Relaxed point defects in GeSiS4 (I-4)

Each is one defect in a periodic cell, named by the atoms that it adds and removes. Nearby atoms may have rearranged, and its site needn't be the most stable one. Unless it was free, the lattice is the bulk crystal's, which may come from another functional.

One S vacancy (Ge8S31Si8, charge +2), relaxed in r2SCAN+rVV10:
47
Lattice="-11.0182 0 0 0 -11.0182 0 -5.5091 -5.5091 8.8917" pbc="T T T"
Ge -5.505 -5.556 0.06
Ge -10.998 -5.554 0.153
S -1.278 -1.492 0.876
S -9.675 -4.069 1.137
S -6.772 -1.415 1.05
S -4.234 -9.593 1.151
S -6.801 -6.983 1.205
S -4.22 -4.098 1.151
S -1.309 -6.867 1.432
Si -10.967 -2.684 2.085
Si -5.492 -2.722 2.155
Si -5.543 -8.326 2.251
S -9.71 -12.336 3.128
S -4.181 -12.427 3.212
Si -11.436 -7.525 3.224
S -12.306 -3.899 3.218
S -6.855 -3.942 3.248
S -9.412 -7.007 3.283
S -6.823 -9.625 3.376
S -4.213 -7.124 3.4
S -12.187 -9.49 3.471
Ge -8.302 -13.633 4.312
Ge -2.759 -13.688 4.352
Ge -2.907 -8.534 4.517
Ge -8.196 -8.394 4.6
S -12.468 -6.969 5.378
S -4.002 -4.224 5.402
S -9.601 -4.063 5.44
S -12.539 -12.352 5.622
S -7.012 -12.343 5.583
S -6.948 -6.728 5.704
S -4.149 -9.846 5.754
S -9.542 -9.698 5.753
Si -13.654 -5.395 6.478
Si -8.343 -5.274 6.591
Si -13.828 -11.151 6.811
Si -8.268 -11.1 6.759
S -12.363 -15.185 7.6
S -6.791 -15.245 7.626
S -9.567 -6.656 7.638
S -9.593 -12.371 7.813
S -12.479 -9.829 7.798
S -6.942 -9.849 7.849
S -14.746 -6.747 7.775
S -15.134 -12.434 7.919
Ge -5.854 -6.222 7.925
Ge -11.014 -16.483 8.843

One S vacancy (Ge8S31Si8, charge -2), loosely relaxed in r2SCAN+rVV10:
47
Lattice="-11.0182 0 0 0 -11.0182 0 -5.5091 -5.5091 8.8917" pbc="T T T"
Ge -0.049 -5.509 0.041
Ge -10.618 -10.833 0.202
S -6.805 -6.947 1.13
S -9.756 -4.06 1.131
S -6.792 -1.468 1.129
S -1.205 -1.4 1.071
S -4.286 -9.594 1.156
S -4.241 -4.096 1.152
S -1.294 -6.827 1.272
Si -10.898 -8.349 2.046
Si -5.56 -8.277 2.24
Si -5.506 -2.757 2.225
Si -11.058 -2.712 2.164
S -12.334 -9.516 3.199
S -9.701 -12.489 3.285
S -4.165 -12.505 3.275
S -6.949 -9.511 3.269
S -4.25 -7.04 3.345
S -12.297 -4.014 3.324
S -6.824 -4.013 3.321
S -9.753 -6.938 3.359
Ge -13.75 -8.337 4.421
Ge -13.762 -2.776 4.444
Ge -8.288 -13.758 4.453
Ge -8.325 -8.17 4.458
S -12.456 -6.825 5.447
S -12.512 -12.347 5.612
S -7.004 -12.323 5.586
S -4.058 -9.755 5.62
S -9.563 -9.687 5.593
S -9.51 -4.219 5.589
S -4.007 -4.214 5.569
S -6.99 -6.857 5.662
Si -13.794 -5.656 6.603
Si -13.819 -11.064 6.693
Si -8.273 -10.989 6.661
Si -8.172 -5.435 6.75
S -15.138 -6.916 7.497
S -6.935 -9.728 7.72
S -9.577 -6.733 7.748
S -12.563 -15.328 7.766
S -6.874 -15.237 7.811
S -15.124 -12.328 7.805
S -9.567 -12.285 7.757
S -12.479 -9.771 7.75
Ge -11.028 -11.026 8.886
Ge -11.051 -5.509 8.874

One S vacancy (Ge8S31Si8, charge +1, atomic moments summing to 0.6 μB), relaxed in r2SCAN+rVV10:
47
Lattice="-11.0182 0 0 0 -11.0182 0 -5.5091 -5.5091 8.8917" pbc="T T T"
Ge -5.498 -5.506 0.039
Ge -11.074 -5.452 0.151
S -4.19 -9.592 1.112
S -6.776 -6.981 1.138
S -9.755 -3.968 1.138
S -6.709 -1.415 1.096
S -4.199 -4.098 1.179
S -1.194 -1.25 1.226
S -1.447 -6.728 1.382
Si -5.54 -8.347 2.19
Si -5.458 -2.728 2.208
Si -11.004 -2.639 2.24
S -9.519 -7.059 3.041
Si -11.551 -7.488 3.137
S -6.888 -9.637 3.231
S -9.635 -12.378 3.258
S -4.154 -12.448 3.283
S -12.286 -9.466 3.343
S -6.809 -3.966 3.287
S -4.262 -7.127 3.381
S -12.255 -3.919 3.393
Ge -8.242 -13.682 4.406
Ge -8.268 -8.353 4.416
Ge -13.773 -13.712 4.454
Ge -2.931 -8.515 4.495
S -12.46 -6.961 5.288
S -7.02 -6.788 5.436
S -3.996 -4.227 5.51
S -9.551 -4.117 5.496
S -9.56 -9.7 5.613
S -12.554 -12.321 5.696
S -6.97 -12.344 5.655
S -4.164 -9.819 5.75
Si -13.637 -5.429 6.548
Si -8.275 -5.409 6.551
Si -8.268 -11.022 6.697
Si -13.847 -11.092 6.844
S -6.739 -15.462 7.626
S -12.271 -15.22 7.586
S -9.536 -6.764 7.626
S -9.595 -12.293 7.759
S -12.498 -9.762 7.827
S -6.974 -9.736 7.799
S -14.61 -6.802 7.799
S -15.176 -12.342 7.961
Ge -5.885 -6.545 7.993
Ge -10.936 -5.519 8.825

One Si vacancy (Ge8S32Si7, charge -4), relaxed in r2SCAN+rVV10:
47
Lattice="-11.0182 0 0 0 -11.0182 0 -5.5091 -5.5091 8.8917" pbc="T T T"
Ge -10.864 -10.956 0.101
Ge -0.18 -5.594 0.084
S -4.244 -9.572 1.135
S -6.77 -6.964 1.119
S -9.789 -4.062 1.079
S -1.247 -1.485 1.072
S -1.309 -6.896 1.218
S -4.238 -4.089 1.168
S -6.79 -1.425 1.155
S -9.735 -9.684 1.269
Si -11.021 -2.766 2.175
Si -5.511 -2.749 2.223
Si -5.504 -8.255 2.271
S -12.379 -9.523 3.215
S -9.594 -6.927 3.197
S -9.714 -12.514 3.308
S -4.172 -12.493 3.278
S -12.318 -4.022 3.334
S -6.834 -4.025 3.293
S -6.795 -9.492 3.37
S -4.211 -7.017 3.367
Ge -8.34 -8.088 4.349
Ge -13.698 -8.422 4.362
Ge -13.741 -13.752 4.456
Ge -8.298 -2.767 4.454
S -9.536 -9.695 5.491
S -12.508 -6.832 5.528
S -7.015 -12.362 5.585
S -12.524 -12.282 5.599
S -9.508 -4.226 5.618
S -4.008 -4.164 5.587
S -4.065 -9.648 5.72
S -6.963 -6.895 5.738
Si -8.264 -10.934 6.611
Si -13.774 -5.577 6.625
Si -13.85 -11.016 6.716
Si -8.188 -5.511 6.723
S -6.884 -9.71 7.606
S -15.145 -6.808 7.615
S -12.495 -15.268 7.733
S -9.539 -12.252 7.724
S -12.431 -9.76 7.747
S -6.938 -15.266 7.836
S -15.091 -12.289 7.824
S -9.613 -6.756 7.756
Ge -11.039 -16.489 8.886
Ge -11.005 -11.043 8.88

One Si vacancy (Ge8S32Si7, charge -3, atomic moments summing to 0.6 μB), relaxed in r2SCAN+rVV10:
47
Lattice="-11.0182 0 0 0 -11.0182 0 -5.5091 -5.5091 8.8917" pbc="T T T"
Ge -10.921 -10.959 0.116
Ge -0.126 -5.605 0.117
S -4.246 -9.574 1.126
S -6.775 -6.952 1.107
S -9.779 -4.074 1.116
S -1.262 -1.488 1.104
S -1.34 -6.907 1.239
S -4.232 -4.083 1.157
S -6.792 -1.431 1.157
S -9.798 -9.655 1.317
Si -5.509 -8.252 2.242
Si -11.021 -2.768 2.205
Si -5.51 -2.754 2.222
S -12.368 -9.508 3.14
S -9.629 -6.949 3.199
S -9.703 -12.515 3.316
S -4.179 -12.494 3.286
S -6.799 -9.494 3.344
S -4.215 -6.991 3.329
S -12.324 -4.025 3.347
S -6.827 -4.034 3.294
Ge -13.683 -8.337 4.319
Ge -8.332 -8.119 4.342
Ge -13.757 -13.755 4.46
Ge -8.285 -2.778 4.454
S -9.513 -9.702 5.511
S -12.499 -6.816 5.538
S -7.001 -12.376 5.591
S -12.521 -12.284 5.591
S -4.014 -9.634 5.63
S -9.511 -4.237 5.607
S -4.024 -4.167 5.596
S -6.967 -6.903 5.712
Si -8.247 -10.962 6.626
Si -13.789 -5.564 6.64
Si -13.825 -10.994 6.698
Si -8.202 -5.527 6.713
S -12.501 -15.268 7.744
S -9.54 -12.263 7.734
S -12.423 -9.741 7.736
S -6.865 -9.75 7.656
S -15.142 -6.795 7.678
S -6.948 -15.267 7.825
S -15.081 -12.273 7.805
S -9.613 -6.768 7.756
Ge -11.041 -16.501 8.887
Ge -11.003 -11.03 8.874

One Ge vacancy (Ge7S32Si8, charge -4), relaxed in r2SCAN+rVV10:
47
Lattice="-11.0182 0 0 0 -11.0182 0 -5.5091 -5.5091 8.8917" pbc="T T T"
Ge -0.012 -5.516 0.021
S -9.732 -9.574 1.122
S -6.786 -6.968 1.121
S -4.238 -4.071 1.129
S -1.336 -1.491 1.083
S -4.243 -9.607 1.192
S -1.234 -6.937 1.182
S -9.806 -4.104 1.184
S -6.773 -1.434 1.151
Si -10.864 -8.326 2.145
Si -11.19 -2.695 2.128
Si -5.515 -8.277 2.242
Si -5.508 -2.745 2.235
S -9.702 -12.509 3.18
S -12.339 -9.519 3.228
S -4.171 -12.543 3.326
S -6.862 -9.501 3.321
S -4.204 -6.997 3.309
S -6.819 -4.021 3.304
S -9.767 -6.948 3.414
S -12.255 -4.061 3.433
Ge -13.689 -8.249 4.419
Ge -8.367 -2.764 4.396
Ge -8.28 -8.176 4.475
Ge -13.767 -2.85 4.481
S -12.457 -6.754 5.458
S -9.57 -4.269 5.465
S -7.041 -12.369 5.553
S -12.515 -12.324 5.58
S -9.539 -9.718 5.571
S -4.001 -9.672 5.569
S -7.003 -6.846 5.68
S -4.01 -4.204 5.688
Si -13.792 -11.013 6.649
Si -8.26 -11.027 6.641
Si -8.181 -5.337 6.741
Si -13.812 -5.661 6.756
S -12.407 -15.291 7.692
S -6.929 -15.213 7.747
S -15.106 -12.287 7.717
S -6.936 -9.76 7.705
S -9.575 -6.724 7.709
S -9.569 -12.297 7.764
S -12.469 -9.743 7.758
S -15.014 -6.814 7.814
Ge -11.023 -11.02 8.886
Ge -11.007 -5.51 8.863

One Ge vacancy (Ge7S32Si8, charge -3, atomic moments summing to 0.6 μB), relaxed in r2SCAN+rVV10:
47
Lattice="-11.0182 0 0 0 -11.0182 0 -5.5091 -5.5091 8.8917" pbc="T T T"
Ge -0.016 -5.519 0.002
S -9.749 -9.562 1.035
S -1.282 -1.477 1.046
S -6.786 -6.955 1.133
S -4.227 -4.077 1.126
S -4.242 -9.599 1.203
S -1.27 -6.935 1.157
S -9.796 -4.12 1.172
S -6.765 -1.432 1.158
Si -10.948 -8.345 2.109
Si -11.158 -2.709 2.118
Si -5.522 -8.269 2.247
Si -5.492 -2.749 2.23
S -9.694 -12.529 3.194
S -12.364 -9.539 3.235
S -4.148 -12.534 3.307
S -6.877 -9.509 3.311
S -9.783 -7.005 3.349
S -4.205 -6.988 3.316
S -6.802 -4.023 3.304
S -12.264 -4.061 3.406
Ge -13.71 -8.242 4.427
Ge -8.34 -2.775 4.402
Ge -8.293 -8.201 4.474
Ge -13.754 -2.831 4.471
S -12.474 -6.775 5.527
S -9.545 -4.284 5.48
S -7.027 -12.381 5.565
S -12.509 -12.318 5.58
S -9.547 -9.73 5.569
S -4.01 -9.651 5.591
S -7.008 -6.855 5.664
S -4.01 -4.187 5.677
Si -8.263 -11.04 6.641
Si -13.787 -11.007 6.653
Si -13.801 -5.59 6.775
Si -8.181 -5.377 6.758
S -12.386 -15.26 7.709
S -15.107 -12.287 7.709
S -6.943 -9.761 7.701
S -9.574 -6.738 7.728
S -6.943 -15.21 7.784
S -9.58 -12.305 7.756
S -12.462 -9.741 7.756
S -15.015 -6.728 7.902
Ge -11.019 -11.019 8.886
Ge -10.999 -5.507 8.882

One interstitial S atom (Ge8S33Si8, charge -2), loosely relaxed in r2SCAN+rVV10:
49
Lattice="-11.0182 0 0 0 -11.0182 0 -5.5091 -5.5091 8.8917" pbc="T T T"
Ge -5.557 -10.919 0.122
Ge -5.533 -5.456 0.051
Ge -10.997 -5.347 0.46
S -1.343 -7.896 0.766
S -9.633 -9.774 0.963
S -9.501 -3.583 1.036
S -6.855 -6.89 1.136
S -1.231 -1.319 1.089
S -4.303 -9.422 1.242
S -6.819 -1.409 1.199
S -4.278 -4.049 1.259
S -2.641 -7.016 2.11
Si -10.988 -8.664 2.164
Si -10.855 -2.534 2.182
Si -5.522 -2.683 2.305
Si -5.65 -8.158 2.368
S -9.836 -7.105 3.077
S -7.032 -9.558 3.207
S -12.215 -3.879 3.172
S -4.135 -12.422 3.297
S -6.84 -3.91 3.437
S -9.727 -12.292 3.484
S -12.107 -9.757 3.563
S -4.739 -7.003 3.867
Ge -2.661 -8.18 4.148
Ge -13.651 -13.688 4.398
Ge -8.457 -8.305 4.392
Ge -8.297 -13.627 4.541
S -3.894 -9.661 5.465
S -12.419 -6.804 5.483
S -7.241 -6.815 5.487
S -3.912 -4.135 5.49
S -9.638 -4.074 5.611
S -12.453 -12.362 5.69
S -6.985 -12.276 5.717
S -9.595 -9.707 5.685
Si -13.692 -5.516 6.548
Si -8.413 -5.48 6.624
Si -13.786 -10.971 6.69
Si -8.184 -10.852 6.801
S -6.803 -15.356 7.386
S -15.06 -6.84 7.494
S -12.473 -15.244 7.744
S -12.377 -9.693 7.703
S -6.845 -9.599 7.745
S -9.524 -12.182 7.837
S -15.082 -12.094 7.863
S -9.612 -6.691 7.881
Ge -5.457 -5.593 8.671

One interstitial S atom (Ge8S33Si8, charge -1, atomic moments summing to 0.7 μB), loosely relaxed in r2SCAN+rVV10:
49
Lattice="-11.0182 0 0 0 -11.0182 0 -5.5091 -5.5091 8.8917" pbc="T T T"
Ge -5.544 -5.479 0.028
Ge -5.573 -10.948 0.115
Ge -10.922 -5.324 0.161
S -1.181 -7.509 0.834
S -9.634 -9.703 0.993
S -6.872 -6.911 1.106
S -9.516 -3.734 1.088
S -1.22 -1.375 1.117
S -4.314 -9.454 1.23
S -4.295 -4.058 1.22
S -6.837 -1.414 1.219
S -2.721 -6.933 2.143
Si -10.923 -8.549 2.212
Si -10.881 -2.609 2.207
Si -5.666 -8.183 2.332
Si -5.535 -2.709 2.294
S -7.021 -9.559 3.247
S -9.765 -7.049 3.184
S -12.219 -3.951 3.203
S -4.136 -12.455 3.283
S -9.684 -12.355 3.427
S -6.824 -3.957 3.438
S -12.144 -9.702 3.455
S -4.744 -6.979 3.799
Ge -2.663 -8.139 4.156
Ge -13.678 -2.718 4.386
Ge -8.284 -13.684 4.538
Ge -8.379 -8.27 4.454
S -3.89 -9.654 5.423
S -12.441 -6.809 5.522
S -3.944 -4.151 5.515
S -12.434 -12.372 5.616
S -7.161 -6.806 5.594
S -9.624 -4.115 5.617
S -6.983 -12.293 5.689
S -9.584 -9.681 5.674
Si -13.735 -10.965 6.596
Si -13.721 -5.518 6.584
Si -8.401 -5.486 6.687
Si -8.222 -10.911 6.754
S -6.929 -15.29 7.614
S -15.107 -6.812 7.556
S -15.07 -12.136 7.727
S -12.387 -9.703 7.683
S -6.895 -9.615 7.734
S -12.48 -15.25 7.752
S -9.533 -12.219 7.821
S -9.647 -6.725 7.87
Ge -5.481 -5.551 8.751

One interstitial S atom (Ge8S33Si8, charge -3, atomic moments summing to 0.7 μB), loosely relaxed in r2SCAN+rVV10:
49
Lattice="-11.0182 0 0 0 -11.0182 0 -5.5091 -5.5091 8.8917" pbc="T T T"
Ge -5.55 -5.451 0.03
Ge -5.543 -10.884 0.157
Ge -11.019 -5.379 0.539
S -1.309 -7.865 0.721
S -9.601 -9.764 0.905
S -1.211 -1.325 1.049
S -6.858 -6.9 1.091
S -9.495 -3.578 1.061
S -4.288 -4.042 1.237
S -6.822 -1.4 1.202
S -4.27 -9.382 1.257
S -2.635 -6.973 2.042
Si -10.991 -8.704 2.128
Si -10.856 -2.521 2.184
Si -5.529 -2.684 2.293
Si -5.631 -8.102 2.366
S -9.834 -7.133 3.05
S -7.001 -9.539 3.192
S -12.234 -3.858 3.164
S -4.147 -12.421 3.286
S -6.835 -3.915 3.435
S -9.753 -12.285 3.517
S -12.025 -9.844 3.497
S -4.772 -6.895 3.806
Ge -2.666 -8.213 4.146
Ge -13.661 -13.673 4.41
Ge -8.457 -8.317 4.369
Ge -8.299 -13.631 4.535
S -7.248 -6.839 5.492
S -12.341 -6.729 5.482
S -3.895 -4.127 5.512
S -4.015 -9.744 5.572
S -9.635 -4.096 5.599
S -12.508 -12.345 5.729
S -6.98 -12.276 5.706
S -9.587 -9.707 5.689
Si -13.627 -5.504 6.542
Si -8.412 -5.499 6.625
Si -13.887 -10.992 6.752
Si -8.188 -10.869 6.802
S -6.799 -15.373 7.372
S -15.023 -6.836 7.456
S -12.417 -9.703 7.698
S -12.469 -15.216 7.789
S -9.554 -12.19 7.802
S -6.863 -9.646 7.797
S -9.614 -6.676 7.906
S -15.078 -12.149 8.01
Ge -5.418 -5.601 8.642

One interstitial Si atom (Ge8S32Si9, charge +4), relaxed in r2SCAN+rVV10:
49
Lattice="-11.0182 0 0 0 -11.0182 0 -5.5091 -5.5091 8.8917" pbc="T T T"
Ge -5.596 -10.958 0.148
Ge -10.933 -5.564 0.149
S -1.319 -6.942 1.142
S -6.795 -1.5 1.14
S -9.776 -9.67 1.193
S -4.19 -9.594 1.151
S -6.751 -6.867 1.17
S -9.723 -4.025 1.153
S -4.14 -4.009 1.168
S -1.364 -1.519 1.179
Si -11.053 -8.277 2.23
Si -5.467 -8.236 2.223
Si -11.032 -2.901 2.369
Si -5.482 -2.614 2.361
S -6.823 -9.54 3.225
S -9.697 -6.967 3.224
S -9.766 -12.518 3.331
S -12.363 -9.554 3.295
S -4.147 -6.956 3.277
S -6.744 -4.009 3.336
S -4.112 -12.412 3.374
S -12.398 -4.122 3.389
Ge -8.262 -8.253 4.332
Ge -2.761 -8.26 4.447
Ge -8.256 -2.752 4.44
Ge -13.771 -13.776 4.555
S -7.003 -12.263 5.549
S -9.624 -9.63 5.5
S -6.896 -6.899 5.512
S -9.514 -4.264 5.544
S -4.062 -9.68 5.593
S -12.484 -6.873 5.621
S -12.487 -12.34 5.662
S -4.045 -4.197 5.655
Si -8.401 -10.997 6.515
Si -8.119 -5.526 6.52
Si -13.795 -10.984 6.659
Si -13.761 -5.546 6.667
S -12.376 -15.279 7.705
S -6.996 -15.233 7.734
S -15.165 -12.267 7.716
S -9.519 -12.304 7.739
S -12.444 -9.694 7.726
S -7.008 -9.65 7.707
S -9.501 -6.868 7.716
S -15.099 -6.823 7.756
Ge -11.074 -11.098 8.73
Ge -5.461 -5.421 8.75
Si -8.26 -8.271 8.887

One interstitial Si atom (Ge8S32Si9, charge +3, atomic moments summing to 0.6 μB), relaxed in r2SCAN+rVV10:
49
Lattice="-11.0182 0 0 0 -11.0182 0 -5.5091 -5.5091 8.8917" pbc="T T T"
Ge -5.571 -11.05 0.106
Ge -10.959 -5.471 0.119
Si -2.75 -2.764 0.294
S -9.637 -9.487 1.125
S -6.888 -7.047 1.109
S -9.675 -3.989 1.136
S -6.849 -1.525 1.122
S -4.237 -9.645 1.159
S -1.272 -6.891 1.164
S -4.36 -4.176 1.157
S -1.15 -1.337 1.167
Si -5.538 -8.298 2.21
Si -10.98 -8.221 2.219
Si -10.95 -2.783 2.32
Si -5.57 -2.723 2.309
S -4.144 -12.483 3.227
S -12.317 -9.536 3.218
S -4.191 -6.984 3.199
S -12.372 -4.042 3.244
S -6.835 -9.576 3.314
S -9.673 -6.938 3.31
S -9.702 -12.488 3.409
S -6.805 -4.035 3.407
Ge -8.259 -8.258 4.408
Ge -2.756 -8.262 4.351
Ge -13.775 -13.773 4.453
Ge -8.257 -13.773 4.547
S -4.073 -9.67 5.489
S -12.466 -6.87 5.505
S -12.528 -12.335 5.593
S -9.635 -9.626 5.564
S -6.885 -6.913 5.583
S -9.497 -4.283 5.647
S -4.007 -4.202 5.584
S -7.019 -12.258 5.657
Si -13.843 -10.979 6.589
Si -8.435 -10.992 6.621
Si -13.711 -5.548 6.593
Si -8.084 -5.535 6.626
S -12.318 -15.324 7.652
S -15.227 -12.214 7.667
S -12.507 -9.736 7.693
S -15.034 -6.785 7.719
S -6.906 -15.217 7.754
S -9.606 -12.323 7.759
S -7.059 -9.631 7.798
S -9.459 -6.892 7.803
Ge -16.343 -16.385 8.796
Ge -11.207 -11.156 8.778

One interstitial Ge atom (Ge9S32Si8, charge +4), relaxed in r2SCAN+rVV10:
49
Lattice="-11.0182 0 0 0 -11.0182 0 -5.5091 -5.5091 8.8917" pbc="T T T"
Ge -2.757 -2.754 0.039
Ge -5.607 -10.956 0.178
Ge -10.922 -5.569 0.189
S -9.763 -9.642 1.229
S -4.201 -9.599 1.193
S -6.76 -6.889 1.209
S -1.307 -6.935 1.199
S -9.72 -4.013 1.188
S -6.803 -1.514 1.161
S -4.184 -4.095 1.265
S -1.314 -1.441 1.27
Si -11.044 -8.274 2.285
Si -5.474 -8.247 2.27
Si -11.015 -2.877 2.409
Si -5.507 -2.642 2.388
S -12.351 -9.555 3.35
S -6.823 -9.548 3.286
S -9.692 -6.969 3.294
S -4.156 -6.965 3.326
S -9.755 -12.509 3.391
S -4.135 -12.429 3.389
S -12.411 -4.103 3.386
S -6.777 -4.03 3.361
Ge -8.257 -8.259 4.396
Ge -8.253 -13.777 4.483
Ge -13.78 -8.266 4.492
Ge -13.782 -13.773 4.577
S -6.987 -12.288 5.589
S -4.06 -9.694 5.632
S -9.602 -9.638 5.584
S -6.91 -6.901 5.594
S -9.53 -4.247 5.585
S -12.487 -12.348 5.683
S -12.489 -6.865 5.655
S -4.052 -4.197 5.678
Si -8.374 -11.025 6.569
Si -8.142 -5.507 6.569
Si -13.785 -10.994 6.696
Si -13.768 -5.538 6.701
S -12.397 -15.267 7.748
S -6.933 -9.694 7.708
S -9.586 -6.814 7.698
S -7.003 -15.23 7.789
S -15.135 -12.278 7.776
S -9.503 -12.315 7.8
S -12.436 -9.708 7.764
S -15.101 -6.813 7.797
Ge -16.472 -16.43 8.804
Ge -11.074 -11.111 8.781

One interstitial Ge atom (Ge9S32Si8, charge +2), loosely relaxed in r2SCAN+rVV10:
49
Lattice="-11.0182 0 0 0 -11.0182 0 -5.5091 -5.5091 8.8917" pbc="T T T"
Ge -5.628 -11.045 0.055
Ge -10.897 -5.482 0.082
Ge -2.744 -2.789 0.722
S -9.589 -9.414 1.137
S -6.94 -7.137 1.11
S -9.596 -3.993 1.137
S -6.931 -1.514 1.118
S -4.317 -9.668 1.192
S -1.199 -6.873 1.202
S -4.594 -4.402 1.369
S -0.937 -1.115 1.359
Si -5.585 -8.327 2.264
Si -10.942 -8.205 2.274
Si -5.72 -2.802 2.283
Si -10.802 -2.683 2.289
S -4.145 -12.568 3.049
S -12.359 -3.949 3.072
S -12.298 -9.514 3.268
S -4.23 -7.019 3.259
S -6.856 -9.581 3.421
S -9.664 -6.944 3.418
S -9.615 -12.467 3.508
S -6.877 -4.043 3.514
Ge -2.761 -8.268 4.384
Ge -2.755 -2.755 4.386
Ge -8.263 -8.261 4.54
Ge -8.26 -13.772 4.681
S -12.508 -12.342 5.504
S -4.051 -9.708 5.512
S -12.489 -6.837 5.519
S -4.022 -4.195 5.492
S -9.563 -9.681 5.7
S -6.963 -6.864 5.718
S -6.947 -12.322 5.753
S -9.564 -4.218 5.751
Si -13.806 -11.023 6.583
Si -13.747 -5.512 6.579
Si -8.298 -11.013 6.749
Si -8.222 -5.516 6.759
S -12.452 -15.268 7.699
S -15.093 -12.277 7.725
S -12.444 -9.798 7.665
S -15.101 -6.732 7.676
S -6.958 -15.193 7.83
S -9.538 -12.341 7.849
S -6.889 -9.716 7.799
S -9.633 -6.82 7.8
Ge -16.33 -16.311 8.826
Ge -11.219 -11.236 8.816

One interstitial Ge atom (Ge9S32Si8, charge +3, atomic moments summing to 0.7 μB), loosely relaxed in r2SCAN+rVV10:
49
Lattice="-11.0182 0 0 0 -11.0182 0 -5.5091 -5.5091 8.8917" pbc="T T T"
Ge -5.616 -11.03 0.104
Ge -10.913 -5.498 0.114
Ge -2.743 -2.778 0.636
S -6.921 -1.507 1.14
S -4.284 -9.64 1.187
S -9.64 -9.515 1.175
S -6.887 -7.03 1.153
S -1.223 -6.906 1.186
S -9.609 -4.016 1.158
S -4.502 -4.312 1.336
S -1.012 -1.214 1.33
Si -5.554 -8.3 2.264
Si -10.966 -8.228 2.275
Si -10.836 -2.755 2.321
Si -5.69 -2.752 2.317
S -4.107 -12.531 3.064
S -12.429 -3.989 3.06
S -12.304 -9.527 3.292
S -4.207 -7 3.272
S -6.849 -9.568 3.375
S -9.659 -6.951 3.367
S -9.658 -12.484 3.487
S -6.863 -4.041 3.485
Ge -2.756 -8.264 4.403
Ge -2.763 -2.753 4.42
Ge -8.261 -8.26 4.499
Ge -8.261 -13.772 4.654
S -12.511 -12.354 5.54
S -4.054 -9.705 5.528
S -12.48 -6.839 5.542
S -4.02 -4.196 5.524
S -6.963 -12.297 5.72
S -9.577 -9.662 5.67
S -6.948 -6.88 5.689
S -9.553 -4.242 5.72
Si -13.807 -11.013 6.601
Si -13.74 -5.517 6.604
Si -8.329 -10.997 6.716
Si -8.191 -5.528 6.726
S -12.42 -15.279 7.713
S -15.12 -12.265 7.728
S -12.45 -9.769 7.678
S -15.089 -6.754 7.699
S -6.97 -15.196 7.822
S -9.536 -12.337 7.829
S -6.937 -9.68 7.843
S -9.58 -6.841 7.849
Ge -16.368 -16.345 8.798
Ge -11.183 -11.198 8.784

Si in place of one S atom (Ge8S31Si9, charge -2), relaxed in r2SCAN+rVV10:
48
Lattice="-11.0182 0 0 0 -11.0182 0 -5.5091 -5.5091 8.8917" pbc="T T T"
Ge -5.535 -0.058 0.033
Ge -5.444 -5.528 0.083
Ge -11.011 -5.445 0.115
S -1.413 -1.557 0.695
S -4.268 -9.617 1.178
S -6.773 -6.958 1.2
S -1.234 -6.929 1.236
S -4.15 -4.085 1.179
S -9.742 -3.923 1.19
S -6.765 -1.498 1.229
Si -9.534 -9.97 1.297
Si -11.022 -2.359 2.013
Si -10.994 -8.375 2.258
Si -5.53 -8.304 2.278
Si -5.461 -2.82 2.314
S -9.839 -11.725 2.718
S -4.126 -12.448 3.27
S -12.425 -9.565 3.34
S -12.106 -3.698 3.318
S -6.823 -9.573 3.39
S -9.739 -7.038 3.396
S -4.234 -7.026 3.372
S -6.627 -4.1 3.45
Ge -8.517 -2.82 4.143
Ge -13.697 -13.655 4.446
Ge -13.79 -8.284 4.506
Ge -8.303 -8.301 4.514
S -7.099 -12.469 5.533
S -12.456 -6.81 5.513
S -3.927 -4.132 5.533
S -9.644 -4.332 5.58
S -12.458 -12.286 5.7
S -9.547 -9.756 5.669
S -4.025 -9.718 5.71
S -7.044 -6.904 5.671
Si -8.233 -11.145 6.648
Si -13.743 -5.524 6.615
Si -8.368 -5.532 6.653
Si -13.741 -10.994 6.789
S -15.174 -6.787 7.479
S -7.023 -15.226 7.604
S -12.437 -15.295 7.746
S -6.951 -9.826 7.746
S -9.579 -12.346 7.812
S -9.625 -6.848 7.813
S -15.049 -12.256 7.9
S -12.4 -9.733 7.858
Ge -5.58 -5.467 8.743

Si in place of one S atom (Ge8S31Si9, charge -1, atomic moments summing to 0.7 μB), loosely relaxed in r2SCAN+rVV10:
48
Lattice="-11.0182 0 0 0 -11.0182 0 -5.5091 -5.5091 8.8917" pbc="T T T"
Ge -5.583 -10.98 0.016
Ge -5.42 -5.505 0.013
Ge -10.969 -5.545 0.123
S -1.529 -1.614 0.686
S -4.123 -4.031 1.075
S -4.254 -9.588 1.156
S -1.15 -7.104 1.191
S -6.734 -6.908 1.173
S -9.789 -3.956 1.213
S -6.781 -1.46 1.194
Si -9.518 -10.29 1.546
Si -11.224 -2.55 2.005
Si -5.42 -2.772 2.214
Si -10.923 -8.477 2.339
Si -5.483 -8.241 2.258
S -10.161 -11.955 2.984
S -4.12 -12.442 3.248
S -4.179 -6.968 3.339
S -6.623 -4.064 3.339
S -12.26 -3.869 3.319
S -12.422 -9.568 3.415
S -6.767 -9.504 3.386
S -9.714 -7.041 3.384
Ge -8.258 -2.676 4.186
Ge -13.763 -13.701 4.459
Ge -13.801 -8.249 4.528
Ge -8.243 -8.248 4.519
S -9.561 -4.147 5.445
S -6.942 -12.386 5.561
S -9.473 -9.747 5.644
S -12.496 -6.769 5.565
S -4.025 -4.13 5.565
S -12.476 -12.335 5.667
S -4.036 -9.717 5.693
S -7.024 -6.817 5.675
Si -13.822 -5.506 6.648
Si -8.335 -5.395 6.602
Si -8.185 -11.117 6.666
Si -13.732 -11.001 6.744
S -15.223 -6.812 7.502
S -6.976 -15.194 7.674
S -9.7 -6.681 7.663
S -12.569 -15.231 7.803
S -9.547 -12.346 7.767
S -6.893 -9.859 7.793
S -12.382 -9.728 7.784
S -14.993 -12.284 7.885
Ge -5.605 -5.551 8.824
